Relaxed structures: amorphous SiO2/HfO2 with an oxide layer of 75% Pa and 25% Sc

Each slab has the added oxide between SiO2 below and HfO2 above. Learned potentials melted, quenched and relaxed it. DFT then relaxed only its middle, for up to 12 steps.

A slab (Hf24O114Pa6Sc2Si24), relaxed in r2SCAN:
170
Lattice="10.5 0 0 0 10.5 0 0 0 30" pbc="T T F"
O 8.393 4.509 5.327
O 8.244 7.063 5.316
O 7.973 9.884 5.401
O 0.347 5.81 5.538
O 7.394 2.097 5.669
O 5.726 4.216 5.802
O 3.001 4.612 5.831
Si 9.213 5.822 5.853
O 9.852 1.128 6.005
Si 7.237 3.66 6.105
Si 8.248 0.815 6.177
O 0.649 3.451 6.248
Si 8.273 8.459 6.158
Si 1.443 4.853 6.341
O 4.195 2.248 6.438
Si 4.308 3.884 6.525
O 9.821 8.393 6.595
Si 0.405 1.994 6.885
O 1.873 1.411 7.136
O 1.326 9.439 7.405
Si 3.43 1.327 7.525
O 9.158 5.789 7.48
O 7.431 8.527 7.573
O 3.8 10.243 7.63
O 7.784 0.582 7.731
O 7.485 3.846 7.718
O 1.698 5.361 7.872
Si 0.031 8.687 7.997
O 4.382 4.26 8.129
O 3.086 7.684 8.192
O 10.147 2.132 8.28
Si 2.68 9.255 8.253
Si 8.338 4.94 8.576
Si 7.905 9.722 8.612
Si 1.965 6.646 8.811
O 0.535 7.417 8.868
O 9.495 9.501 8.942
O 3.798 1.893 8.997
Si 4.571 3.243 9.454
O 9.337 4.187 9.609
O 7.475 5.958 9.592
Si 9.794 2.637 9.748
O 6.749 9.859 9.658
O 2.371 9.567 9.822
O 6.024 2.679 9.963
O 2.497 6.176 10.23
O 8.53 1.822 10.39
O 0.719 2.49 10.514
O 3.875 4 10.724
O 5.155 6.255 10.773
Si 6.756 6.49 10.979
Si 7.057 2.042 11.074
Si 3.719 5.582 11.096
Si 6.185 9.595 11.122
O 4.601 9.503 11.196
Si 3.012 9.74 11.302
O 6.814 8.11 11.453
O 2.688 0.799 11.674
O 6.541 0.58 11.779
Si 1.388 1.768 11.796
O 0.232 0.764 12.3
O 7.127 3.039 12.307
O 7.337 5.819 12.327
O 2.521 8.577 12.337
O 3.247 5.945 12.608
O 1.661 2.969 12.867
Si 2.946 7.373 13.389
O 8.443 1 13.509
O 8.868 7.618 13.648
Si 9.956 0.752 13.7
O 9.795 4.174 13.672
Hf 7.75 4.298 13.711
O 4.812 1.942 14.095
Si 0.661 3.448 14.089
Sc 6.63 0.866 14.159
O 5.69 4.992 14.217
O 6.516 9.301 14.171
O 4.279 7.694 14.254
Pa 6.745 7.311 14.398
O 1.758 7.163 14.489
O 10.427 9.974 14.536
O 0.191 1.936 14.669
O 7.11 2.911 15.037
Pa 4.386 3.569 15.099
Pa 10.186 7.849 15.115
O 1.661 4.143 15.151
O 2.622 9.804 15.206
O 7.898 5.715 15.416
O 7.507 0.533 16.1
O 8.3 8.193 16.12
Pa 1.389 0.552 16.27
O 2.939 1.987 16.433
O 3.833 5.165 16.403
O 5.772 7.633 16.385
Pa 3.729 8.469 16.444
O 10.448 6.039 16.5
O 5.002 10.102 16.528
O 0.45 9.088 16.797
Hf 1.823 5.277 16.881
O 5.328 2.635 16.96
O 9.38 3.326 17.01
Pa 7.492 2.486 17.083
Hf 6.901 9.386 17.074
Hf 8.71 5.86 17.613
O 2.14 7.171 17.645
O 2.776 10.198 17.789
Hf 4.203 1.232 17.961
O 7.036 4.483 18.018
O 0.242 0.951 18.103
O 1.462 4.027 18.348
Sc 5.431 5.939 18.468
O 7.237 7.055 18.507
O 8.229 9.698 18.522
O 6.095 0.528 18.553
O 4.431 7.881 18.623
O 9.698 7.454 18.742
Hf 10.444 9.339 18.756
Hf 10.341 2.903 18.905
O 8.455 2.131 19.232
O 3.568 5.419 19.173
O 9.267 4.737 19.273
O 3.597 2.409 19.41
Hf 2.729 7.347 19.565
Hf 7.376 0.502 20.099
Hf 8.147 7.898 20.117
O 1.391 8.881 20.081
Hf 2.685 3.933 20.249
O 5.936 5.339 20.245
Hf 7.493 4.029 20.251
O 6.364 2.347 20.484
O 0.952 2.586 20.54
O 9.36 9.693 20.48
O 1.679 5.946 20.626
O 6.701 9.143 20.829
O 7.596 6.551 21.534
O 9.8 7.584 21.712
O 9.12 3.572 21.816
O 4.169 4.037 22.043
Hf 0.094 9.567 22.117
O 4.186 0.657 22.203
O 6.8 0.655 22.152
O 9.507 0.76 22.181
O 6.697 4.102 22.162
O 4.236 7.507 22.167
O 1.415 4.13 22.386
Hf 0.745 6.126 22.369
Hf 5.676 2.384 22.539
Hf 0.344 2.328 22.646
Hf 5.782 5.917 22.569
O 1.487 0.471 22.71
O 1.508 8.074 22.916
Hf 5.583 9.596 22.881
Hf 8.358 7.338 23.24
O 6.382 7.865 23.37
Hf 8.269 4.03 23.564
O 9.661 5.763 23.576
Hf 8.136 0.717 23.717
Hf 2.962 4.133 23.688
O 9.097 9.238 23.679
Hf 3.062 0.853 23.849
Hf 3.203 7.479 23.825
O 7.03 2.469 24.047
O 4.309 2.454 24.079
O 4.388 5.745 24.088
O 7.231 5.704 24.066
O 1.933 5.888 24.13
O 9.505 2.387 24.198
O 1.832 2.463 24.251
O 3.764 9.434 24.274
O 6.52 10.274 24.456

A slab (Hf24O114Pa6Sc2Si24), relaxed in r2SCAN:
170
Lattice="10.5 0 0 0 10.5 0 0 0 30" pbc="T T F"
O 4.413 2.258 5.441
O 3.94 5.146 5.492
O 2.058 3.404 5.63
O 4.41 7.723 5.746
O 5.436 10.142 5.833
O 2.868 0.084 5.902
O 1.858 6.798 5.901
O 9.622 7.086 5.95
Si 3.628 3.621 5.975
O 0.536 1.276 6.139
O 7.02 7.79 6.107
Si 4.308 0.776 6.19
Si 3.434 6.524 6.228
O 0.703 9.109 6.32
Si 5.616 8.594 6.397
O 10.113 3.799 6.471
Si 0.883 2.815 6.559
O 7.891 5.193 6.58
Si 0.564 7.515 6.577
Si 1.424 10.497 6.639
Si 8.194 6.815 6.701
Si 8.693 3.921 7.244
O 8.135 2.381 7.292
O 3.928 3.719 7.564
O 4.317 1.161 7.782
O 3.536 6.479 7.837
O 5.439 8.671 8.013
O 1.507 2.741 8.076
O 0.491 7.145 8.174
O 1.609 0.13 8.261
O 6.822 0.281 8.31
O 8.406 7.182 8.281
Si 4.563 2.6 8.519
Si 7.302 1.797 8.576
O 6.127 2.892 8.617
O 8.848 4.271 8.805
Si 1.221 1.483 9.063
Si 9.74 7.282 9.22
Si 6.03 9.64 9.164
O 10.229 0.943 9.537
Si 3.555 6.523 9.464
O 9.776 8.733 9.911
O 7.893 1.914 10.057
O 4.192 2.488 10.056
O 2.802 5.213 10.124
O 5.092 6.468 10.059
O 4.845 10.202 10.138
O 2.868 7.827 10.195
Si 8.813 4.738 10.344
O 9.638 6.177 10.393
O 1.8 1.934 10.494
O 6.867 9.043 10.455
Si 10.184 10.166 10.565
O 7.334 5.013 10.921
O 1.202 9.963 11.126
Si 3.206 2.1 11.26
O 9.621 3.781 11.421
Si 5.78 9.822 11.456
Si 2.728 4.96 11.744
O 9.211 10.414 11.817
Sc 8.141 1.604 11.918
Pa 5.898 6.161 11.981
O 3.555 0.784 12.136
Pa 2.608 8.825 12.073
O 6.326 0.63 12.216
O 3.232 3.464 12.153
O 1.222 5.101 12.259
O 3.696 6.098 12.424
O 4.927 8.846 12.436
O 7.388 7.517 12.68
O 0.771 7.806 12.71
Si 10.351 4.436 12.766
O 9.428 5.642 13.342
Pa 9.346 7.745 13.285
O 8.028 2.868 13.472
O 6.145 4.772 13.578
O 0.159 3.398 13.962
O 2.502 9.501 14.098
Pa 4.802 0.584 14.15
Si 6.967 3.62 14.407
O 9.667 9.567 14.422
O 6.57 10.09 14.62
O 3.272 1.783 14.653
O 5.985 2.424 15.002
O 0.833 1.209 15.576
O 8.155 7.608 15.605
Hf 0.943 9.561 15.56
O 0.699 7.565 15.745
O 7.659 4.274 15.762
Hf 8.113 9.618 15.843
Pa 10.137 2.824 15.918
O 8.44 1.556 16.071
O 4.723 0.599 16.321
O 10.087 5.223 16.479
Hf 2.845 1.651 16.586
Sc 8.162 5.948 16.727
Si 0.732 6.383 16.873
O 1.557 3.214 17.021
O 9.82 9.778 17.025
O 2.192 10.131 17.033
O 4.211 3.195 17.09
O 2.217 5.83 17.084
Pa 6.367 1.691 17.177
O 6.902 10.249 17.326
Hf 3.04 4.381 18.153
O 0.195 6.893 18.32
O 7.139 6.04 18.546
O 3.636 1.149 18.593
O 4.583 5.947 18.572
O 0.54 1.177 18.733
O 8.049 1.425 18.67
O 6.761 3.603 18.85
Hf 9.38 10.32 18.934
Hf 2.143 10.248 19.064
Si 5.851 4.985 19.226
O 8.367 8.713 19.277
O 2.935 8.504 19.43
O 2.13 3.41 19.743
O 4.56 3.92 19.716
O 0.462 9.284 19.846
O 9.436 3.537 20.218
Hf 4.148 7.23 20.198
Hf 0.583 7.305 20.214
Hf 7.486 7.311 20.219
Hf 4.013 2.137 20.313
Hf 0.52 2.406 20.335
Hf 7.774 2.458 20.322
O 5.761 8.299 20.334
O 5.858 1.424 20.661
O 5.977 5.731 20.738
O 2.28 6.273 20.747
O 2.301 0.929 20.815
O 9.302 0.955 20.797
O 9.352 6.46 20.802
O 0.582 2.141 22.419
O 4.083 2.139 22.417
O 7.584 2.139 22.417
O 0.582 7.391 22.427
O 4.081 7.389 22.422
O 7.587 7.388 22.425
O 0.584 4.865 22.619
O 4.083 4.865 22.618
O 7.586 4.863 22.617
O 0.585 10.114 22.616
O 4.085 10.113 22.614
O 7.588 10.112 22.617
Hf 2.335 0.728 22.902
Hf 5.837 0.726 22.901
Hf 9.336 0.728 22.904
Hf 2.334 5.98 22.91
Hf 5.835 5.977 22.908
Hf 9.335 5.979 22.911
Hf 0.584 3.392 24.005
Hf 4.084 3.389 24.003
Hf 7.585 3.389 24.003
Hf 0.585 8.644 24.009
Hf 4.085 8.642 24.006
Hf 7.587 8.642 24.008
O 2.337 2.097 24.373
O 5.834 2.097 24.371
O 9.332 2.096 24.376
O 2.333 4.538 24.433
O 5.834 4.538 24.431
O 9.335 4.537 24.433
O 2.34 7.348 24.382
O 5.832 7.349 24.377
O 9.333 7.346 24.385
O 2.334 9.79 24.429
O 5.836 9.79 24.428
O 9.337 9.788 24.433

A slab (Hf24O114Pa6Sc2Si24), relaxed in r2SCAN:
170
Lattice="10.5 0 0 0 10.5 0 0 0 30" pbc="T T F"
O 0.461 9.756 5.491
O 0.655 1.933 5.596
O 9.621 7.134 5.686
O 3.019 0.403 5.924
O 9.746 4.379 5.99
Si 1.363 0.512 6.1
Si 9.87 8.713 6.184
O 8.379 9.39 6.174
Si 10.28 2.947 6.581
Si 9.252 5.818 6.634
O 5.738 10.232 6.603
O 7.651 5.815 7.039
O 3.642 8.702 7.042
Si 4.124 10.233 6.981
O 8.962 2.128 7.119
O 4.944 6.432 7.117
Si 7.14 9.61 7.231
O 2.16 6.698 7.58
O 0.056 8.493 7.637
O 1.25 0.537 7.717
Si 6.43 6.566 7.832
Si 3.674 7.267 7.752
O 0.745 3.134 7.897
O 6.796 8.162 7.895
O 10.139 5.967 7.99
Si 0.728 7.141 8.233
O 7.773 0.113 8.345
O 4.055 0.388 8.475
Si 8.644 1.46 8.571
Si 0.999 1.764 8.753
O 3.961 7.389 9.348
O 10.06 1.287 9.393
O 6.143 5.999 9.353
O 7.775 2.522 9.466
O 2.073 2.432 9.759
O 1.036 7.261 9.779
Si 3.996 0.521 10.082
O 3.897 4.666 10.108
Si 4.728 6.137 10.189
O 4.406 2.057 10.432
Si 3.267 3.213 10.593
O 2.524 10.465 10.666
Si 7.961 3.005 11.001
O 5.048 10.155 10.974
O 9.278 3.969 11.148
Si 1.457 7.04 11.279
O 6.725 3.909 11.582
O 2.934 6.563 11.674
O 5.253 6.59 11.693
O 8.081 1.66 11.915
O 0.494 5.958 11.992
O 1.082 8.47 11.972
O 2.758 3.233 12.136
O 8.452 6.366 12.071
Si 2.056 9.771 12.07
Si 9.551 5.167 12.2
Si 4.705 10.018 12.576
O 3.39 9.07 12.727
O 1.303 0.366 13.02
Si 4.08 6.34 12.968
Si 6.172 4.112 13.1
O 4.136 0.874 13.239
O 4.62 4.719 13.177
O 6.049 9.552 13.291
O 8.483 9.206 13.375
Pa 7.367 7.503 13.537
O 5.877 2.646 13.704
O 9.893 4.625 13.685
Pa 7.636 0.735 13.753
O 7.083 5.085 14.015
Pa 3.565 2.739 14.078
O 2.78 6.252 14.097
O 5.07 7.124 14.095
Pa 0.729 6.746 14.468
Si 0.88 0.026 14.565
O 9.105 6.795 14.646
O 8.324 2.421 14.701
O 0.897 8.906 14.692
O 9.942 0.566 15.07
O 1.919 3.224 15.263
Sc 8.631 4.443 15.295
O 2.002 0.501 15.653
O 7.289 0.204 15.797
O 7.024 7.824 15.906
O 4.361 2.304 16.023
O 0.655 5.503 16.117
O 4.718 9.344 16.322
Pa 4.432 7.115 16.362
O 2.036 7.4 16.381
O 9.593 8.355 16.523
Hf 8.755 1.496 16.615
O 4.801 5.087 16.6
O 9.699 3.306 16.779
O 7.189 3.411 16.803
Si 8.306 7.368 16.865
Sc 3.674 0.502 16.958
O 8.482 5.764 16.953
Hf 1.173 2.923 17.065
Pa 0.814 9.195 17.334
Si 1.489 6.091 17.494
Hf 6.455 9.562 17.523
Hf 5.325 3.307 17.591
O 0.059 1.019 17.689
O 5.401 0.933 18.002
O 5.408 7.666 18.056
O 2.526 9.671 18.078
O 2.615 1.95 18.172
O 1.428 4.553 18.191
O 3.009 6.368 18.239
O 8.054 0.542 18.278
O 0.505 7.119 18.321
O 7.907 8.024 18.305
Hf 8.114 4.33 18.528
O 6.767 5.563 19.098
O 6.699 2.916 19.186
O 4.102 3.847 19.319
O 9.58 2.889 19.477
O 10.344 9.334 19.455
O 6.259 9.497 19.599
Hf 9.906 0.813 19.71
O 9.506 5.4 19.658
Hf 6.476 1.034 19.898
Hf 6.427 7.377 19.931
Hf 3.134 5.499 20.018
Hf 2.988 2.244 20.152
Hf 10.048 7.415 20.151
O 1.906 3.909 20.634
O 1.169 1.318 20.655
O 4.65 1.3 20.736
Hf 10.489 4.092 20.738
O 4.706 6.509 20.718
O 8.28 0.966 20.826
O 1.205 6.343 20.775
O 8.223 7.109 20.84
O 3.025 2.644 22.405
O 6.526 2.646 22.406
O 10.028 2.643 22.408
O 3.028 7.895 22.403
O 6.53 7.896 22.402
O 10.03 7.896 22.401
O 3.027 0.117 22.598
O 6.529 0.12 22.6
O 10.027 0.116 22.602
O 3.028 5.368 22.601
O 6.525 5.368 22.6
O 10.024 5.368 22.602
Hf 1.277 1.232 22.89
Hf 4.778 1.232 22.887
Hf 8.279 1.233 22.891
Hf 1.276 6.481 22.886
Hf 4.777 6.483 22.887
Hf 8.275 6.482 22.888
Hf 3.026 3.895 23.99
Hf 6.524 3.895 23.99
Hf 10.026 3.896 23.992
Hf 3.027 9.146 23.988
Hf 6.528 9.146 23.988
Hf 10.027 9.143 23.989
O 1.277 2.6 24.363
O 4.776 2.599 24.36
O 8.278 2.601 24.363
O 1.276 5.041 24.413
O 4.776 5.042 24.415
O 8.273 5.041 24.416
O 1.276 7.85 24.357
O 4.779 7.851 24.358
O 8.277 7.851 24.359
O 1.278 10.291 24.415
O 4.776 10.292 24.412
O 8.276 10.292 24.417

A slab (Hf24O114Pa6Sc2Si24), relaxed in r2SCAN:
170
Lattice="10.5 0 0 0 10.5 0 0 0 29" pbc="T T F"
O 3.448 8.718 5.243
O 0.634 7.739 5.398
O 6.03 9.548 5.373
O 8.596 8.468 5.731
O 4.009 0.845 5.84
O 7.993 0.663 6.005
Si 2.166 7.961 5.969
Si 4.506 9.771 5.954
O 9.42 3.087 6.123
Si 7.485 9.611 6.146
O 9.349 5.873 6.215
O 2.666 6.396 6.195
O 3.148 3.468 6.307
Si 9.773 7.464 6.287
O 10.472 0.589 6.389
Si 9.185 1.55 6.683
Si 3.411 1.947 6.902
Si 9.834 4.478 6.928
Si 2.521 4.906 6.903
O 0.948 4.583 7.077
O 1.863 9.152 7.083
Si 1.078 0.036 7.445
O 2.069 1.305 7.56
O 4.611 9.432 7.552
O 7.209 9.273 7.709
O 10.144 7.732 7.864
O 4.399 2.02 8.2
O 8.902 1.745 8.283
O 3.348 5.159 8.261
O 9.188 4.302 8.417
Si 5.838 8.989 8.507
O 0.243 10.16 8.785
O 5.655 7.423 8.895
Si 9.298 0.322 9.267
Si 9.602 7.925 9.348
O 8.709 9.279 9.589
O 8.879 6.536 9.742
Si 4.282 2.087 9.805
Si 3.562 4.911 9.846
Si 9.255 4.958 9.91
O 5.903 9.831 9.928
O 0.51 8.026 10.123
O 3.367 3.347 10.2
O 5.079 5.328 10.205
O 5.775 2.063 10.379
Si 5.566 6.847 10.419
O 3.578 0.844 10.68
O 0.164 4.903 10.713
O 9.115 0.929 10.758
O 8.257 4.071 10.796
O 2.546 5.742 10.765
O 6.957 6.996 11.243
O 0.986 1.142 11.315
O 4.461 7.613 11.338
Si 0.85 8.423 11.62
Si 2.396 0.465 11.72
Si 1.262 5.53 11.73
O 2.199 9.328 11.708
Pa 6.096 0.53 11.796
Si 10.114 0.605 12.003
O 10.196 9.447 12.199
Si 7.874 3.561 12.28
O 7.622 1.955 12.415
O 0.852 7.005 12.358
O 6.435 4.243 12.567
O 7.46 9.28 12.633
Si 7.207 7.646 12.696
Si 4.472 7.998 12.917
O 4.592 9.634 13.044
O 5.103 1.924 13.077
O 1.562 4.7 13.066
O 2.5 0.863 13.284
O 8.97 4.09 13.391
O 8.494 7.131 13.544
O 5.851 7.374 13.544
O 9.84 0.996 13.555
Si 5.462 3.429 13.587
O 4.147 4.384 13.681
O 3.201 7.575 13.817
Pa 8.914 9.446 14.598
Hf 9.156 5.526 14.749
Pa 2.714 9.857 14.746
Pa 2.707 5.301 14.871
O 0.607 9.089 14.858
O 6.285 3.421 14.988
O 0.483 6.234 15.101
O 7.052 9.971 15.307
Pa 0.006 2.191 15.646
O 1.595 3.503 15.649
O 4.147 0.626 15.69
O 4.492 6.301 15.857
O 7.689 5.821 15.996
O 1.672 0.985 16.091
O 9.132 8.02 16.13
O 9.322 0.438 16.201
O 4.015 3.899 16.282
O 9.363 3.861 16.302
Hf 5.916 4.834 16.359
O 2.721 8.591 16.376
Hf 0.718 7.701 16.552
Hf 5.797 0.165 16.747
Hf 3.21 2.285 16.973
O 2.173 6.244 17.059
Hf 4.092 7.3 17.605
O 5.198 9.107 17.736
O 4.935 1.758 17.829
O 6.093 6.566 17.793
Sc 8.234 7.065 17.78
O 10.302 2.028 17.94
O 10.276 6.276 17.878
O 0.26 9.252 17.934
O 6.697 3.895 17.968
O 7.218 0.613 18.117
Hf 9.189 0.091 18.288
Hf 8.902 3.963 18.437
O 2.314 3.248 18.504
O 8.151 8.83 18.789
O 3.824 5.702 18.923
O 2.609 7.915 18.981
O 2.301 0.56 19.213
O 8.059 5.62 19.241
Pa 1.59 5.858 19.262
Hf 6.259 2.165 19.431
O 8.237 2.5 19.493
Hf 1.103 2.11 19.558
Hf 5.997 5.588 19.592
Sc 6.302 9.214 19.611
Hf 1.401 9.326 19.62
O 0.085 4.042 19.862
O 10.31 0.356 20.035
O 5.461 0.437 20.149
O 0.422 7.412 20.128
O 5.41 7.476 20.122
O 5.288 3.799 20.16
O 1.278 2.184 21.733
O 6.527 2.174 21.734
O 1.28 5.672 21.728
O 6.529 5.676 21.731
O 1.28 9.175 21.732
O 6.53 9.17 21.733
O 4.002 2.173 21.927
O 9.25 2.178 21.924
O 4.004 5.673 21.924
O 9.253 5.676 21.921
O 4.004 9.172 21.924
O 9.255 9.178 21.927
Hf 5.119 0.422 22.218
Hf 10.368 0.429 22.217
Hf 5.119 3.924 22.216
Hf 10.371 3.927 22.214
Hf 5.122 7.422 22.217
Hf 10.371 7.424 22.212
Hf 2.534 2.175 23.315
Hf 7.784 2.175 23.317
Hf 2.535 5.672 23.312
Hf 7.787 5.673 23.314
Hf 2.535 9.172 23.314
Hf 7.785 9.173 23.316
O 1.241 0.43 23.686
O 3.681 0.421 23.74
O 6.491 0.424 23.687
O 8.932 0.426 23.742
O 1.242 3.93 23.69
O 3.684 3.923 23.741
O 6.494 3.927 23.687
O 8.935 3.925 23.74
O 1.243 7.424 23.684
O 3.684 7.422 23.741
O 6.494 7.425 23.691
O 8.935 7.423 23.737

A slab (Hf24O114Pa6Sc2Si24), relaxed in r2SCAN:
170
Lattice="10.5 0 0 0 10.5 0 0 0 29" pbc="T T F"
O 6.463 9.793 5.002
O 0.962 0.732 5.056
O 8.982 10.395 5.063
O 8.366 7.775 5.24
O 3.79 0.089 5.284
O 9.45 2.54 5.304
O 7.145 3.904 5.383
O 9.337 5.275 5.613
Si 7.912 9.303 5.581
Si 9.97 1.032 5.663
O 4.889 5.607 5.686
O 4.597 8.189 5.73
Si 5.062 9.721 5.84
Si 2.286 0.317 5.92
O 4.737 3.018 5.926
Si 8.681 3.822 5.951
Si 5.747 4.28 6.118
Si 9.066 6.73 6.295
Si 4.341 6.861 6.591
O 0.046 7.358 6.625
O 1.889 9.407 6.631
O 2.49 1.681 6.793
O 2.732 6.909 6.936
Si 3.699 2.698 7.116
Si 1.471 7.931 7.189
O 7.829 9.237 7.215
O 9.979 0.842 7.279
O 5.452 10.163 7.379
O 8.748 3.639 7.571
O 8.011 6.479 7.555
O 3.157 4.156 7.656
O 6.177 4.528 7.669
O 5.326 6.929 7.901
O 4.516 2.015 8.335
O 0.675 4.201 8.295
Si 6.609 5.971 8.275
Si 6.807 9.943 8.269
O 7.64 0.808 8.639
Si 9.268 0.774 8.712
O 1.214 8.132 8.77
Si 9.736 3.66 8.871
Si 2.153 4.273 8.899
O 9.699 9.88 9.382
O 9.82 2.1 9.47
O 6.434 9.304 9.734
Si 3.892 2.16 9.843
O 2.441 2.927 9.756
O 6.986 5.855 9.804
O 2.485 5.496 9.905
Si 0.405 8.931 9.906
O 9.536 4.405 10.261
O 4.957 3.114 10.586
O 3.53 0.854 10.71
O 1.409 9.892 10.675
O 10.217 7.825 10.865
Si 6.483 8.963 11.345
Si 6.898 6.089 11.383
Si 2.569 5.664 11.52
O 5.958 7.42 11.523
Si 2.145 0.513 11.563
Sc 0.072 3.391 11.675
O 2.946 7.212 11.828
O 8.043 9.015 11.843
O 1.253 1.787 11.917
O 6.288 4.774 12.047
Si 5.042 3.753 12.06
O 8.315 6.429 12.113
Si 9.157 7.837 12.079
O 3.718 4.713 12.3
O 1.32 4.957 12.29
O 5.568 9.776 12.429
O 2.62 10.194 12.91
O 5.085 2.572 13.14
O 9.376 3.578 13.216
O 9.964 8.024 13.463
Pa 3.659 8.352 13.514
O 7.745 1.549 14.15
O 5.21 7.061 14.211
Pa 5.812 0.859 14.273
Sc 2.389 4.588 14.276
O 2.391 6.782 14.329
O 0.181 0.598 14.407
O 6.79 4.754 14.576
O 2.277 2.608 14.904
Pa 8.857 4.427 14.929
O 4.248 10.147 14.884
O 0.416 5.101 14.994
Si 5.503 5.654 15.039
O 4.15 4.818 15.164
Pa 0.484 7.407 15.249
O 1.909 9.118 15.346
Pa 2.093 0.703 15.443
O 7.193 9.723 15.475
Pa 9.039 0.639 15.583
O 8.774 6.549 15.597
O 5.581 1.931 16.096
O 9.273 2.723 16.314
O 9.581 9.094 16.367
O 6.088 6.232 16.466
Hf 7.666 8.004 16.509
O 0.351 0.816 16.97
O 0.866 6.849 17.155
O 3.043 1.304 17.602
Hf 4.812 2.408 17.856
O 3.689 7.563 18.019
O 8.538 0.701 18.144
O 8.956 4.482 18.117
O 6.483 8.05 18.072
O 4.087 4.437 18.16
O 9.046 7.712 18.231
Hf 10.054 2.486 18.32
Hf 5.109 6.307 18.266
Hf 10.162 9.76 18.431
O 0.958 3.968 18.63
Hf 10.347 5.918 18.598
O 1.519 9.279 18.842
O 5.345 0.859 18.91
O 6.464 3.071 19.017
O 0.663 1.137 19.383
Hf 2.631 0.69 19.537
Hf 7.151 0.871 19.7
Hf 7.735 4.378 19.742
Hf 2.685 4.46 19.664
O 6.577 6.047 19.661
Hf 2.689 7.866 19.663
O 1.403 6.212 19.796
Hf 7.668 7.918 19.771
O 3.437 2.576 20.05
O 8.928 2.621 20.084
O 3.911 6.094 20.179
O 9.105 6.067 20.23
O 9.288 9.411 20.171
O 3.646 9.569 20.244
O 6.711 9.572 20.185
O 2.615 0.827 21.838
O 7.869 0.833 21.824
O 2.616 4.317 21.845
O 7.869 4.329 21.824
O 2.619 7.815 21.838
O 7.871 7.827 21.822
O 5.139 0.829 22.022
O 10.393 0.829 22.034
O 5.141 4.327 22.027
O 10.394 4.327 22.037
O 5.142 7.825 22.018
O 10.397 7.83 22.029
Hf 4.021 2.577 22.324
Hf 9.278 2.579 22.316
Hf 4.024 6.075 22.323
Hf 9.279 6.079 22.312
Hf 4.026 9.575 22.315
Hf 9.281 9.579 22.313
Hf 1.361 0.825 23.425
Hf 6.609 0.83 23.407
Hf 1.359 4.324 23.429
Hf 6.613 4.33 23.409
Hf 1.361 7.824 23.423
Hf 6.612 7.829 23.404
O 2.652 2.569 23.802
O 5.461 2.579 23.843
O 7.9 2.583 23.781
O 0.208 6.079 23.849
O 2.651 6.074 23.797
O 5.461 6.082 23.843
O 7.901 6.083 23.776
O 2.653 9.57 23.786
O 5.461 9.579 23.837
O 7.9 9.58 23.774
O 0.209 2.576 23.853
O 0.21 9.577 23.85
